Relaxed structures from a DFT study of an O vacancy near the interface of SiO2 on 4H-SiC(11-20)

They can include metastable forms and reference structures, such as a clean host or a free molecule. Learned potentials proposed many of the starting structures, and made any amorphous part.

A periodic cell (C160H8O113Si212, charge +2), relaxed in HSE06:
493
Lattice="10.6618 10.0772 0 -10.6618 10.0772 0 0.455 0.5969 26.1351" pbc="T T T"
C -2.545 12.196 0.548
C 8.102 12.202 0.541
C 4.574 7.095 0.635
C -4.256 9.539 0.591
Si -7.851 10.236 0.613
Si 2.794 10.257 0.637
C -7.815 12.172 0.581
C 2.833 12.174 0.59
C -6.1 7.09 0.677
C -0.618 7.223 0.75
Si -4.31 7.632 0.663
Si 6.316 7.709 0.744
C -9.58 9.522 0.739
C 6.395 9.58 0.683
Si -2.548 10.286 0.731
Si 1.039 2.649 0.792
C 0.943 4.541 0.798
C -4.312 4.613 0.838
Si 4.564 5.203 0.752
Si -0.737 5.352 0.805
C 1.079 9.52 0.755
Si 8.118 10.319 0.773
Si 1.027 12.725 0.782
Si -4.321 12.801 0.789
Si 6.329 12.829 0.788
C 0.941 14.62 0.8
C -4.329 14.703 0.828
Si 4.586 15.286 0.75
Si -0.724 15.441 0.827
C -0.592 17.308 0.782
Si 1.154 7.679 0.92
Si 1.198 17.755 0.907
Si 0.138 0.182 2.234
Si -1.635 2.741 2.157
C -3.388 7.124 2.227
C 7.285 7.122 2.203
Si -1.616 7.778 2.249
C -6.987 9.63 2.193
C 3.675 9.632 2.201
C -1.648 9.664 2.239
Si -5.211 10.233 2.161
Si 0.124 10.256 2.234
Si 5.445 10.251 2.237
Si -6.955 12.751 2.196
Si -1.632 12.808 2.162
Si 3.701 12.76 2.2
C 0.128 2.063 2.272
C -1.63 4.629 2.283
C 3.693 4.565 2.257
Si -3.405 5.24 2.327
Si 1.915 5.167 2.308
Si -6.929 7.725 2.265
Si 3.716 7.737 2.275
C 9.022 9.671 2.259
C -5.19 12.127 2.268
C 0.126 12.139 2.268
C 5.466 12.128 2.272
C 3.694 14.64 2.257
C -1.633 14.705 2.284
Si 1.923 15.249 2.309
Si -3.402 15.309 2.33
Si -1.589 17.868 2.265
C 1.994 7.04 2.378
C 1.998 17.12 2.386
C -4.304 9.626 3.722
C -7.862 12.146 3.741
C 2.798 12.145 3.745
C -2.523 12.171 3.729
C 8.139 12.174 3.73
Si 1.018 2.686 3.809
C -4.306 4.584 3.823
C 1.023 4.568 3.829
Si -0.745 5.22 3.821
Si 4.584 5.205 3.8
C -6.041 7.109 3.784
C -0.738 7.121 3.787
C 4.622 7.108 3.772
Si -4.277 7.742 3.774
Si 1.04 7.728 3.838
Si 6.383 7.747 3.786
C -9.628 9.616 3.767
C 1.029 9.616 3.766
C 6.364 9.625 3.757
Si -7.855 10.252 3.753
Si -2.533 10.277 3.771
Si 2.796 10.257 3.763
Si 8.137 10.286 3.79
Si -4.303 12.764 3.797
Si 1.017 12.764 3.806
Si 6.358 12.774 3.8
C 1.022 14.646 3.828
C -4.307 14.66 3.817
Si -0.742 15.296 3.827
Si 4.585 15.287 3.799
C -0.739 17.198 3.799
Si 1.047 17.805 3.838
Si 0.141 0.174 5.319
C 0.134 2.063 5.332
Si -1.638 2.7 5.306
C -1.637 4.586 5.338
C 3.693 4.579 5.322
Si -3.412 5.216 5.347
C -3.4 7.111 5.311
C 1.93 7.103 5.35
C 7.264 7.107 5.306
Si -6.955 7.73 5.317
Si -1.632 7.739 5.325
Si 3.703 7.732 5.317
C -6.969 9.619 5.291
C -1.645 9.63 5.302
C 3.693 9.619 5.293
C 9.022 9.63 5.313
Si -5.195 10.249 5.289
Si 0.134 10.25 5.316
Si 5.467 10.253 5.311
C -5.194 12.143 5.318
C 0.133 12.14 5.328
C 5.468 12.144 5.321
Si -6.972 12.765 5.3
Si -1.639 12.773 5.304
Si 3.69 12.768 5.302
C -1.638 14.661 5.338
C 3.693 14.656 5.323
Si -3.41 15.288 5.347
Si -1.627 17.818 5.333
Si 1.919 5.207 5.351
Si 1.921 15.286 5.351
C 1.93 17.181 5.354
C -6.069 7.104 6.842
C 4.594 7.103 6.835
Si -4.296 7.731 6.847
Si 6.365 7.731 6.847
C -4.307 9.619 6.829
C 1.024 9.618 6.848
C 6.358 9.618 6.839
Si -7.858 10.247 6.84
Si 2.8 10.249 6.842
Si -2.532 10.252 6.845
C -7.862 12.141 6.832
C -2.532 12.145 6.838
C 2.799 12.142 6.833
C 8.131 12.147 6.842
Si 1.023 2.688 6.872
C -4.302 4.58 6.869
C 1.028 4.576 6.875
Si -0.745 5.213 6.87
Si 4.585 5.207 6.86
C -0.74 7.108 6.853
Si 1.033 7.73 6.874
C -9.635 9.618 6.852
Si 8.133 10.254 6.854
Si -4.308 12.765 6.862
Si 1.023 12.766 6.868
Si 6.355 12.769 6.864
C -4.304 14.655 6.865
C 1.029 14.654 6.874
Si -0.744 15.289 6.87
Si 4.586 15.287 6.861
C -0.739 17.185 6.858
Si 1.037 17.807 6.877
C 0.131 2.065 8.408
Si -1.643 2.691 8.392
C -1.635 4.578 8.394
C 3.694 4.573 8.387
Si -3.409 5.21 8.4
Si 1.92 5.206 8.408
C -3.405 7.104 8.376
C 1.926 7.102 8.395
C 7.259 7.102 8.372
Si -6.96 7.725 8.377
Si -1.632 7.729 8.389
Si 3.699 7.725 8.371
C -6.972 9.613 8.373
C -1.644 9.618 8.377
C 3.689 9.613 8.372
C 9.02 9.618 8.383
Si -5.198 10.246 8.377
Si 0.131 10.25 8.39
Si 5.464 10.247 8.382
C -5.2 12.14 8.392
C 0.13 12.142 8.402
C 5.463 12.14 8.393
Si -6.977 12.761 8.378
Si -1.645 12.767 8.388
Si 3.687 12.764 8.377
C -1.636 14.655 8.391
C 3.696 14.651 8.389
Si -3.409 15.285 8.396
Si 1.923 15.285 8.408
C 1.927 17.18 8.399
Si -1.63 17.807 8.392
Si 0.134 20.327 8.396
C -4.296 4.573 9.931
C 1.032 4.572 9.942
Si -0.741 5.205 9.926
Si 4.588 5.201 9.922
C -6.063 7.095 9.894
C -0.735 7.1 9.917
C 4.597 7.094 9.884
Si -4.291 7.725 9.911
Si 1.034 7.727 9.927
Si 6.371 7.726 9.905
C -9.643 9.619 9.931
C -4.312 9.615 9.913
C 1.016 9.619 9.924
C 6.351 9.614 9.914
Si -7.866 10.24 9.915
Si -2.537 10.245 9.916
Si 2.792 10.242 9.912
Si 8.128 10.245 9.921
C -7.871 12.132 9.901
C -2.54 12.139 9.92
C 2.791 12.133 9.897
C 8.125 12.139 9.926
Si -4.315 12.761 9.939
Si 1.017 12.765 9.948
Si 6.35 12.763 9.939
C -4.299 14.649 9.925
C 1.035 14.652 9.94
Si -0.738 15.284 9.921
Si 4.592 15.279 9.925
C -0.731 17.178 9.917
Si 1.039 17.805 9.932
Si 1.018 2.685 9.956
C -3.376 7.099 11.433
C 1.93 7.097 11.448
C 7.287 7.099 11.424
Si -6.95 7.709 11.422
Si 3.703 7.709 11.406
C -6.978 9.598 11.446
C -1.652 9.616 11.446
C 3.679 9.599 11.444
Si 5.444 10.248 11.447
Si -6.991 12.751 11.433
Si 3.673 12.753 11.428
C -1.623 14.652 11.447
C 0.116 2.074 11.517
Si -1.655 2.684 11.469
C -1.624 4.571 11.456
C 3.697 4.556 11.452
Si -3.4 5.201 11.462
Si 1.931 5.202 11.475
Si -1.609 7.728 11.455
C 9.013 9.616 11.452
Si -5.215 10.247 11.452
Si 0.12 10.255 11.464
C -5.214 12.139 11.48
C 5.449 12.138 11.476
C 0.113 12.154 11.503
Si -1.657 12.764 11.459
C 3.703 14.634 11.454
Si -3.399 15.279 11.451
Si 1.938 15.284 11.473
C 1.938 17.177 11.455
Si -1.605 17.808 11.454
Si 0.126 20.33 11.476
C -5.999 7.027 12.885
C 4.65 7.029 12.864
Si -4.268 7.733 12.944
Si 6.382 7.734 12.923
C -7.92 12.106 12.912
C 2.735 12.106 12.901
C -4.277 4.558 13.011
C 1.083 4.609 13.047
Si -0.709 5.215 12.973
Si 4.6 5.153 12.988
C -0.709 7.099 12.995
Si 1.063 7.736 12.992
C -4.351 9.626 12.983
C 0.995 9.613 12.994
C 6.307 9.622 12.974
Si -7.885 10.227 12.98
Si -2.574 10.217 12.98
Si 2.759 10.228 12.974
Si 8.088 10.219 12.983
C -2.575 12.117 12.99
C 8.09 12.113 13
Si -4.33 12.758 13.038
Si 6.335 12.753 13.034
C -4.281 14.64 12.997
C 1.089 14.695 13.041
Si 4.606 15.228 12.996
Si -0.701 15.304 12.956
C -0.7 17.185 12.996
Si 1.083 17.816 13.005
C 1.008 19.69 13.008
Si 1.022 2.71 13.072
Si 1.02 12.798 13.05
Si 3.83 7.673 14.34
Si -6.787 7.679 14.379
Si -7.089 12.671 14.436
Si 3.57 12.662 14.423
Si -1.678 12.803 14.431
Si -1.678 2.706 14.458
C -1.621 4.584 14.483
Si -3.367 5.285 14.485
C -3.391 7.144 14.485
C 7.259 7.148 14.462
C 2.057 7.198 14.507
Si -1.632 7.68 14.526
C -6.928 9.523 14.468
C -1.671 9.542 14.46
C 3.706 9.514 14.465
C 8.989 9.548 14.464
Si 0.031 10.217 14.49
C -1.615 14.682 14.458
Si -3.362 15.368 14.456
C 2.094 17.281 14.519
Si -1.643 17.773 14.513
Si 0.043 20.272 14.514
C 0.069 2.013 14.61
C 3.727 4.501 14.575
Si 1.988 5.316 14.587
Si -5.202 10.218 14.58
Si 5.438 10.206 14.558
C -5.301 12.123 14.582
C 0.066 12.114 14.576
C 5.356 12.105 14.559
C 3.73 14.565 14.578
Si 2.001 15.402 14.587
H -2.163 9.922 15.362
H 8.495 9.921 15.368
H -7.795 12.173 15.631
H 2.874 12.151 15.62
O 4.713 7.223 15.663
O -5.896 7.257 15.718
O -4.221 4.989 15.842
O 0.969 5.033 15.823
O -0.961 6.881 15.85
O -4.449 9.445 15.827
O 6.174 9.421 15.809
O -7.596 9.5 15.765
O 0.562 9.474 15.844
O 3.059 9.458 15.78
O -4.203 15.074 15.818
O 0.962 15.152 15.812
O -0.982 16.997 15.847
Si -0.642 5.268 15.924
Si 6.238 7.772 15.89
Si 1.771 8.407 15.918
O -5.209 12.788 15.88
O 5.47 12.753 15.857
Si -0.644 15.395 15.891
Si 1.823 18.484 15.942
O 0.566 19.5 15.861
O 0.343 2.381 16.01
Si -4.357 7.798 15.951
O -2.189 12.417 15.96
O 8.463 12.381 15.981
O 0.352 12.519 15.959
Si 4.998 14.346 15.966
Si -5.662 14.39 15.963
Si -0.95 12.897 16.918
Si -0.967 2.733 16.973
O -1.026 4.358 17.235
O -1.051 14.512 17.2
O 1.609 7.619 17.316
O 1.821 17.701 17.348
O 4.441 4.767 17.405
O -3.698 7.421 17.392
O 6.74 7.374 17.38
O 4.386 14.682 17.412
O -0.914 12.181 18.332
O -0.991 1.941 18.365
O 8.41 8.87 18.685
Si 6.967 8.146 18.767
Si 1.584 7.797 18.901
Si -3.51 8.017 18.892
Si 1.739 17.968 18.929
O -2.103 8.825 18.978
O 5.674 9.098 19.005
Si 4.594 14.364 18.965
Si -6.124 14.453 18.951
O -4.836 8.902 19.101
O -6.724 12.975 19.055
O 0.46 18.93 19.174
O 3.151 8.022 19.269
O 0.54 8.941 19.344
O 3.949 12.936 19.288
O 6.162 14.303 19.327
O -7.506 8.506 19.355
O -4.626 14.571 19.515
O 3.577 10.461 19.593
Si 4.262 9.057 19.735
O 1.242 6.453 19.764
O 1.525 16.639 19.828
Si -1.027 19.024 19.76
O 3.632 5.337 19.888
Si 9.284 11.918 19.932
Si -1.359 12.258 19.875
O 3.844 15.466 19.864
Si -6.158 9.107 19.979
Si -0.917 9.246 19.998
O -6.357 10.673 20.037
O -2.882 12.742 20.048
O -3.451 6.98 20.128
O 6.953 7.244 20.122
Si 3.239 11.873 20.223
O 1.653 12.084 20.25
O 7.774 12.412 20.189
Si -7.117 12.02 20.275
O -1.119 10.778 20.425
O -8.725 11.93 20.381
O 9.47 10.396 20.459
Si 6.917 13.699 20.623
Si -3.579 14.071 20.633
Si 2.282 5.636 20.683
O -0.439 2.814 20.799
O -0.505 13.298 20.767
Si 2.549 15.81 20.767
O -1.237 17.754 20.772
O -2.475 15.232 20.907
Si -2.519 16.822 21.102
Si 1.061 2.806 21.342
O 1.599 4.348 21.322
O -2.874 4.785 21.313
Si 0.987 13.107 21.305
O 1.787 14.504 21.316
O -0.955 8.488 21.414
O 4.49 8.663 21.351
O -5.938 8.548 21.467
Si -3.44 6.273 21.581
O -6.635 12.62 21.687
O 5.813 13.298 21.714
O 3.681 11.882 21.775
O 2.803 6.61 21.971
O -4.341 13.742 22.02
O 3.091 16.641 22.048
O -4.935 6.265 22.219
Si -6.171 7.287 22.434
Si 3.824 7.712 22.39
O -2.497 6.963 22.699
Si 4.934 12.362 22.651
Si -5.379 12.687 22.682
O -2.81 17.07 22.695
Si -1.709 8.363 22.828
O 1.045 12.457 22.796
O 1.14 2.238 22.859
O -4.687 11.257 22.945
O 5.757 11.058 23.083
O -2.77 9.536 23.156
O 7.569 9.441 23.507
Si 8.252 8.056 23.818
O -6.214 7.838 23.948
O 4.263 7.914 23.873
Si -3.474 10.777 23.913
O -0.615 3.682 24.03
O -0.549 8.309 23.969
O -2.459 12.047 23.96
O 8.023 12.077 23.976
O 4.494 13.095 23.999
Si 6.994 10.84 24.074
O -5.98 13.207 24.074
O -0.598 13.887 24.096
O -0.828 18.275 24.117
Si 0.888 3.108 24.192
Si 0.883 13.255 24.185
O 2.238 4.03 24.355
O 2.215 14.172 24.383
O -3.045 4.551 24.46
O -3.033 14.566 24.468
Si -2.013 3.285 24.769
Si -1.957 13.324 24.792
Si 3.655 3.723 25.146
Si 3.632 13.802 25.146
O 7.492 7.388 25.242
Si -6.687 8.337 25.396
Si 3.914 8.369 25.439
Si -0.367 8.98 25.421
O -4.186 10.52 25.373
Si -2.872 5.786 25.529
O -3.191 7.407 25.482
O 0.972 9.945 25.544
O -6.784 9.977 25.483
O 3.84 9.989 25.48
Si -2.872 15.763 25.536
Si -0.368 19.063 25.478
O 0.952 20.032 25.522
O 4.274 5.18 25.569
O -1.509 10.111 25.553
O 9.122 10.1 25.602
O 6.356 10.664 25.565
O 0.789 12.537 25.637
O 4.322 15.21 25.567
O 0.781 2.46 25.668
O -1.259 5.623 25.691
O 2.455 7.733 25.728
H 5.994 13.054 25.749
O -1.279 15.763 25.716
O 2.477 17.825 25.715
H -4.636 12.979 25.759
H 1.92 5.536 26.062
H 1.914 15.625 26.066

A periodic cell (C160H8O113Si212, charge +1, net moment 1 μB), relaxed in HSE06:
493
Lattice="10.6618 10.0772 0 -10.6618 10.0772 0 0.455 0.5969 26.1351" pbc="T T T"
C -2.544 12.194 0.55
C 8.101 12.203 0.545
C 4.564 7.099 0.633
C -4.254 9.537 0.593
Si -7.849 10.234 0.613
Si 2.797 10.247 0.634
C -7.813 12.166 0.58
C 2.832 12.172 0.595
Si 4.562 5.212 0.744
C -6.1 7.088 0.679
Si -4.31 7.631 0.664
Si 6.303 7.705 0.734
C -9.577 9.52 0.742
C 6.394 9.58 0.681
Si -2.545 10.283 0.731
Si 1.041 2.647 0.78
C 0.945 4.539 0.794
C -4.313 4.613 0.84
Si -0.732 5.354 0.802
C -0.613 7.222 0.753
C 1.076 9.522 0.761
Si 8.115 10.32 0.775
Si 1.029 12.721 0.784
Si -4.32 12.803 0.785
Si 6.33 12.828 0.79
C 0.94 14.619 0.801
C -4.328 14.703 0.824
Si 4.585 15.286 0.753
Si -0.725 15.441 0.825
C -0.592 17.307 0.785
Si 1.166 7.678 0.911
Si 1.198 17.753 0.909
Si 0.137 0.183 2.231
Si -1.633 2.742 2.154
C -3.387 7.123 2.228
C 7.282 7.125 2.2
Si -1.612 7.777 2.247
C -6.986 9.628 2.194
C 3.675 9.631 2.206
C -1.648 9.664 2.242
Si -5.21 10.234 2.159
Si 5.442 10.249 2.234
Si 0.125 10.255 2.234
Si -6.955 12.752 2.19
Si -1.633 12.807 2.16
Si 3.7 12.758 2.2
C 0.13 2.064 2.267
C -1.628 4.629 2.283
C 3.693 4.565 2.255
Si -3.403 5.24 2.327
Si 1.916 5.169 2.303
Si -6.929 7.725 2.264
Si 3.719 7.734 2.262
C 9.022 9.671 2.261
C -5.19 12.127 2.267
C 0.125 12.14 2.272
C 5.466 12.128 2.274
C 3.693 14.639 2.261
C -1.634 14.705 2.284
Si 1.922 15.248 2.309
Si -3.404 15.312 2.324
Si -1.593 17.868 2.264
C 1.994 7.041 2.381
C 1.998 17.119 2.389
C -4.304 9.626 3.724
C -7.861 12.146 3.74
C 2.797 12.145 3.748
C -2.524 12.172 3.73
C 8.139 12.175 3.731
Si 1.019 2.687 3.803
C -4.306 4.584 3.825
C 1.023 4.568 3.827
Si -0.744 5.221 3.82
Si 4.582 5.207 3.795
C -6.041 7.109 3.785
C -0.738 7.121 3.79
C 4.62 7.109 3.772
Si -4.276 7.742 3.773
Si 1.041 7.727 3.835
Si 6.38 7.746 3.781
C -9.628 9.617 3.766
C 1.028 9.616 3.77
C 6.364 9.625 3.757
Si -7.855 10.253 3.751
Si -2.533 10.277 3.77
Si 2.796 10.255 3.762
Si 8.135 10.286 3.79
Si -4.304 12.765 3.794
Si 1.017 12.764 3.806
Si 6.358 12.774 3.799
C 1.021 14.646 3.829
C -4.307 14.661 3.815
Si -0.744 15.296 3.825
Si 4.585 15.287 3.799
C -0.74 17.198 3.799
Si 1.046 17.805 3.837
Si 0.14 0.175 5.316
C 0.133 2.064 5.33
Si -1.639 2.701 5.304
C -1.637 4.587 5.339
C 3.692 4.58 5.321
Si -3.412 5.217 5.347
Si 1.918 5.208 5.348
C -3.401 7.112 5.313
C 7.263 7.108 5.305
Si -6.955 7.731 5.316
Si -1.632 7.739 5.324
Si 3.703 7.732 5.314
C -6.97 9.62 5.292
C -1.646 9.63 5.304
C 3.692 9.62 5.296
C 9.021 9.631 5.314
Si -5.195 10.251 5.287
Si 0.134 10.25 5.315
Si 5.466 10.253 5.309
C -5.195 12.144 5.318
C 0.131 12.141 5.33
C 5.468 12.144 5.322
Si -6.973 12.766 5.297
Si -1.641 12.774 5.303
Si 3.689 12.768 5.301
C -1.639 14.661 5.338
C 3.693 14.657 5.325
Si -3.412 15.289 5.343
Si -1.629 17.818 5.332
C 1.929 7.104 5.352
Si 1.92 15.286 5.35
C 1.929 17.182 5.354
C -6.07 7.105 6.843
C 4.592 7.104 6.837
Si -4.297 7.732 6.847
Si 6.363 7.732 6.845
C -4.308 9.621 6.83
C 1.023 9.619 6.85
C 6.357 9.62 6.839
Si -7.859 10.249 6.839
Si 2.799 10.25 6.841
Si -2.533 10.253 6.845
C -7.863 12.143 6.832
C -2.534 12.147 6.839
C 2.798 12.143 6.834
C 8.13 12.148 6.842
Si 1.022 2.69 6.87
C -4.303 4.581 6.87
C 1.027 4.578 6.875
Si -0.746 5.214 6.87
Si 4.583 5.209 6.859
C -0.742 7.11 6.856
Si 1.033 7.731 6.874
C -9.636 9.62 6.852
Si 8.132 10.256 6.853
Si -4.31 12.766 6.86
Si 1.021 12.767 6.868
Si 6.354 12.77 6.863
C -4.305 14.656 6.864
C 1.027 14.655 6.875
Si -0.746 15.29 6.869
Si 4.585 15.288 6.861
C -0.741 17.186 6.858
Si 1.035 17.809 6.876
C 0.13 2.067 8.408
Si -1.645 2.692 8.392
C -1.637 4.58 8.396
C 3.692 4.575 8.388
Si -3.411 5.212 8.401
Si 1.918 5.208 8.409
C -3.406 7.106 8.379
C 1.924 7.104 8.397
C 7.257 7.104 8.371
Si -6.961 7.727 8.377
Si -1.634 7.731 8.39
Si 3.698 7.727 8.371
C -6.974 9.615 8.373
C -1.646 9.62 8.379
C 3.687 9.615 8.373
C 9.019 9.62 8.383
Si -5.2 10.247 8.377
Si 5.462 10.249 8.381
Si 0.129 10.251 8.39
C -5.202 12.141 8.392
C 0.128 12.144 8.403
C 5.462 12.142 8.393
Si -6.979 12.763 8.377
Si -1.647 12.768 8.387
Si 3.685 12.765 8.376
C -1.638 14.656 8.39
C 3.695 14.653 8.39
Si -3.412 15.286 8.395
Si 1.921 15.286 8.407
C 1.926 17.182 8.399
Si -1.632 17.809 8.391
Si 0.133 20.328 8.394
C -4.298 4.576 9.933
C 1.03 4.575 9.943
Si -0.743 5.208 9.928
Si 4.586 5.203 9.923
C -6.065 7.097 9.895
C -0.737 7.103 9.919
C 4.595 7.096 9.886
Si -4.292 7.727 9.913
Si 1.032 7.729 9.929
Si 6.368 7.727 9.904
C -9.646 9.621 9.93
C -4.314 9.617 9.914
C 1.013 9.621 9.925
C 6.349 9.617 9.912
Si -7.868 10.242 9.915
Si -2.539 10.246 9.917
Si 2.79 10.243 9.912
Si 8.125 10.248 9.92
C -7.873 12.134 9.901
C -2.543 12.141 9.921
C 2.788 12.135 9.897
C 8.123 12.142 9.927
Si -4.318 12.763 9.938
Si 1.015 12.767 9.948
Si 6.348 12.765 9.938
C -4.301 14.651 9.925
C 1.033 14.654 9.939
Si -0.741 15.286 9.92
Si 4.59 15.281 9.926
C -0.734 17.18 9.916
Si 1.037 17.807 9.931
Si 1.015 2.688 9.956
C -3.379 7.102 11.436
C 7.284 7.101 11.423
Si -6.953 7.711 11.423
Si 3.701 7.711 11.409
C -6.981 9.601 11.447
C -1.655 9.618 11.448
C 3.677 9.601 11.443
Si 5.441 10.25 11.445
Si -6.994 12.755 11.434
Si 3.671 12.756 11.428
C -1.626 14.654 11.446
C 0.113 2.077 11.517
Si -1.657 2.687 11.47
C -1.626 4.574 11.459
C 3.695 4.559 11.454
Si -3.402 5.204 11.465
Si 1.929 5.205 11.478
C 1.927 7.1 11.453
Si -1.611 7.73 11.459
C 9.01 9.619 11.45
Si -5.218 10.25 11.453
Si 0.117 10.257 11.465
C -5.217 12.141 11.479
C 5.447 12.141 11.475
C 0.11 12.156 11.502
Si -1.66 12.766 11.459
C 3.7 14.637 11.455
Si -3.403 15.282 11.451
Si 1.935 15.286 11.472
C 1.935 17.179 11.452
Si -1.608 17.81 11.453
Si 0.123 20.333 11.475
C -6.003 7.03 12.886
C 4.646 7.032 12.868
Si -4.272 7.736 12.948
Si 6.379 7.736 12.924
C -7.924 12.11 12.913
C 2.732 12.109 12.899
C -4.28 4.562 13.013
C 1.08 4.613 13.05
Si -0.712 5.219 12.977
Si 4.597 5.157 12.994
C -0.712 7.102 13
Si 1.063 7.739 13
C -4.355 9.629 12.984
C 0.993 9.616 12.994
C 6.304 9.625 12.971
Si -7.89 10.231 12.982
Si -2.577 10.22 12.982
Si 2.757 10.23 12.974
Si 8.084 10.222 12.982
C -2.578 12.119 12.99
C 8.088 12.117 13.001
Si -4.333 12.761 13.038
Si 1.017 12.799 13.049
Si 6.333 12.756 13.033
C -4.284 14.643 12.997
C 1.086 14.696 13.038
Si 4.603 15.231 12.998
Si -0.705 15.306 12.956
C -0.703 17.188 12.993
Si 1.079 17.818 13.002
C 1.004 19.692 13.006
Si 1.019 2.714 13.074
Si 3.83 7.678 14.349
Si -6.794 7.682 14.378
Si -7.091 12.676 14.437
Si 3.567 12.665 14.422
Si -1.681 12.807 14.431
Si -1.682 2.71 14.462
C -1.626 4.588 14.487
Si -3.373 5.29 14.491
C -3.397 7.15 14.493
C 2.056 7.203 14.516
C 7.257 7.152 14.46
Si -1.636 7.683 14.532
C -6.937 9.525 14.471
C -1.674 9.545 14.462
C 3.702 9.519 14.464
C 8.986 9.55 14.461
Si 0.03 10.219 14.493
C -1.62 14.685 14.457
Si -3.367 15.372 14.46
C 2.088 17.281 14.512
Si -1.647 17.775 14.511
Si 0.038 20.275 14.512
C 0.066 2.017 14.611
C 3.725 4.503 14.581
Si 1.986 5.322 14.594
Si -5.21 10.223 14.579
Si 5.435 10.211 14.554
C -5.304 12.127 14.578
C 0.063 12.117 14.574
C 5.353 12.109 14.554
C 3.726 14.568 14.578
Si 1.998 15.403 14.584
H -2.165 9.927 15.364
H 8.492 9.922 15.365
H -7.796 12.171 15.631
H 2.874 12.153 15.62
O 4.72 7.234 15.668
O -5.905 7.261 15.717
O -4.23 4.996 15.847
O 0.963 5.034 15.823
O 6.179 9.434 15.8
O -7.604 9.492 15.769
O -4.459 9.453 15.826
O 0.561 9.477 15.843
O 3.057 9.469 15.776
O 5.472 12.756 15.85
O -4.208 15.075 15.819
O 0.959 15.151 15.807
O -0.98 17 15.841
Si -0.646 5.271 15.93
O -0.969 6.883 15.854
Si 6.245 7.786 15.897
Si 1.774 8.413 15.939
O -5.209 12.786 15.877
Si -0.647 15.397 15.89
Si 1.81 18.477 15.94
O 0.56 19.502 15.857
O 0.341 2.382 16.011
Si -4.369 7.807 15.96
O -2.19 12.42 15.96
O 8.463 12.381 15.983
O 0.35 12.523 15.955
Si 4.992 14.345 15.973
Si -5.665 14.387 15.978
Si -0.951 12.898 16.92
Si -0.968 2.733 16.98
O -1.033 4.358 17.236
O -1.053 14.514 17.197
O 1.614 7.634 17.332
O 1.78 17.672 17.329
O 4.436 4.747 17.418
O -3.735 7.448 17.412
O 6.785 7.398 17.368
O 4.375 14.664 17.417
O -0.907 12.181 18.33
O -0.988 1.943 18.37
O 8.469 8.866 18.683
Si 7.004 8.166 18.768
Si 1.642 7.809 18.93
Si -3.505 8.05 18.907
Si 1.763 17.89 18.922
O -2.067 8.795 18.969
O 5.713 9.103 19.01
Si 4.585 14.303 18.966
Si -6.117 14.436 18.972
O -4.791 8.997 19.148
O -6.561 12.898 19.054
O 3.218 8.013 19.232
O 0.534 18.906 19.222
O -7.407 8.277 19.292
O 0.581 8.963 19.349
O 3.947 12.867 19.253
O 6.157 14.258 19.312
O -4.617 14.629 19.524
O 3.627 10.407 19.702
O 1.266 6.478 19.78
Si 4.33 8.996 19.838
O 1.512 16.557 19.807
Si -0.977 19.012 19.771
O 3.562 5.225 19.895
Si 9.291 11.913 19.942
Si -1.366 12.251 19.872
O 3.838 15.383 19.891
Si -6.174 9.055 19.963
Si -0.883 9.237 19.993
O -6.633 10.559 19.989
O -2.883 12.76 20.021
O -3.487 6.997 20.129
O 7.014 7.229 20.093
Si 3.25 11.832 20.243
Si -7.144 12.013 20.249
O 7.771 12.384 20.192
O 1.911 2.024 20.306
O 1.661 12.055 20.253
O -1.142 10.766 20.411
O 9.521 10.393 20.457
Si 6.923 13.682 20.616
Si -3.581 14.083 20.632
O -0.475 2.84 20.812
Si 2.291 5.693 20.766
O -0.501 13.27 20.774
Si 2.541 15.76 20.773
O -1.199 17.744 20.782
O -2.46 15.22 20.937
Si -2.493 16.815 21.105
Si 1.033 2.894 21.34
O -2.873 4.791 21.277
Si 0.991 13.065 21.315
O 1.52 4.431 21.402
O -0.947 8.482 21.41
O 4.601 8.564 21.373
O 1.773 14.474 21.353
O -5.94 8.535 21.465
Si -3.447 6.271 21.573
O -6.634 12.521 21.685
O 5.836 13.308 21.73
O 3.663 11.967 21.797
O 2.84 6.644 21.973
O -4.349 13.702 22.002
O 3.085 16.626 22.032
O -4.937 6.253 22.225
Si -6.179 7.271 22.428
Si 4.283 7.315 22.366
O -2.499 6.958 22.689
Si 4.94 12.379 22.66
Si -5.381 12.653 22.672
O -2.771 17.071 22.698
O 1.133 2.25 22.834
Si -1.697 8.351 22.822
O 1.03 12.419 22.809
O -4.675 11.232 22.948
O 5.758 11.069 23.079
O -2.757 9.525 23.159
O 7.582 9.45 23.513
Si 8.257 8.061 23.817
O -6.228 7.824 23.945
O 4.322 7.919 23.883
Si -3.461 10.764 23.915
O -0.614 3.683 24.036
O -0.555 8.293 23.977
O -2.453 12.039 23.966
O 8.024 12.076 23.979
O 4.526 13.112 24.019
Si 6.987 10.842 24.07
O -5.984 13.179 24.064
O -0.593 13.883 24.101
O -0.821 18.28 24.123
Si 0.892 3.105 24.179
Si 0.883 13.236 24.187
O 2.242 4.019 24.36
O 2.218 14.15 24.383
O -3.045 4.55 24.462
O -3.031 14.562 24.467
Si -2.012 3.283 24.768
Si -1.954 13.322 24.791
Si 3.663 3.713 25.136
O 7.499 7.392 25.246
Si 3.635 13.797 25.152
Si -6.689 8.331 25.393
Si 3.919 8.361 25.369
Si -0.36 8.975 25.418
O -4.182 10.512 25.376
Si -2.872 5.785 25.529
O -3.196 7.404 25.483
O -6.784 9.97 25.484
O 3.843 9.991 25.49
Si -2.874 15.765 25.529
Si -0.365 19.065 25.48
O 0.961 20.026 25.523
O 4.285 5.16 25.571
O 0.968 9.95 25.553
O -1.509 10.102 25.557
O 9.134 10.107 25.61
O 6.36 10.676 25.567
O 0.784 12.533 25.647
O 4.309 15.214 25.576
O 0.783 2.453 25.659
O -1.261 5.624 25.695
O 2.46 7.735 25.734
O -1.279 15.761 25.716
O 2.477 17.819 25.72
H -4.635 12.975 25.756
H 5.994 13.056 25.754
H 1.92 5.538 26.059
H 1.914 15.621 26.066
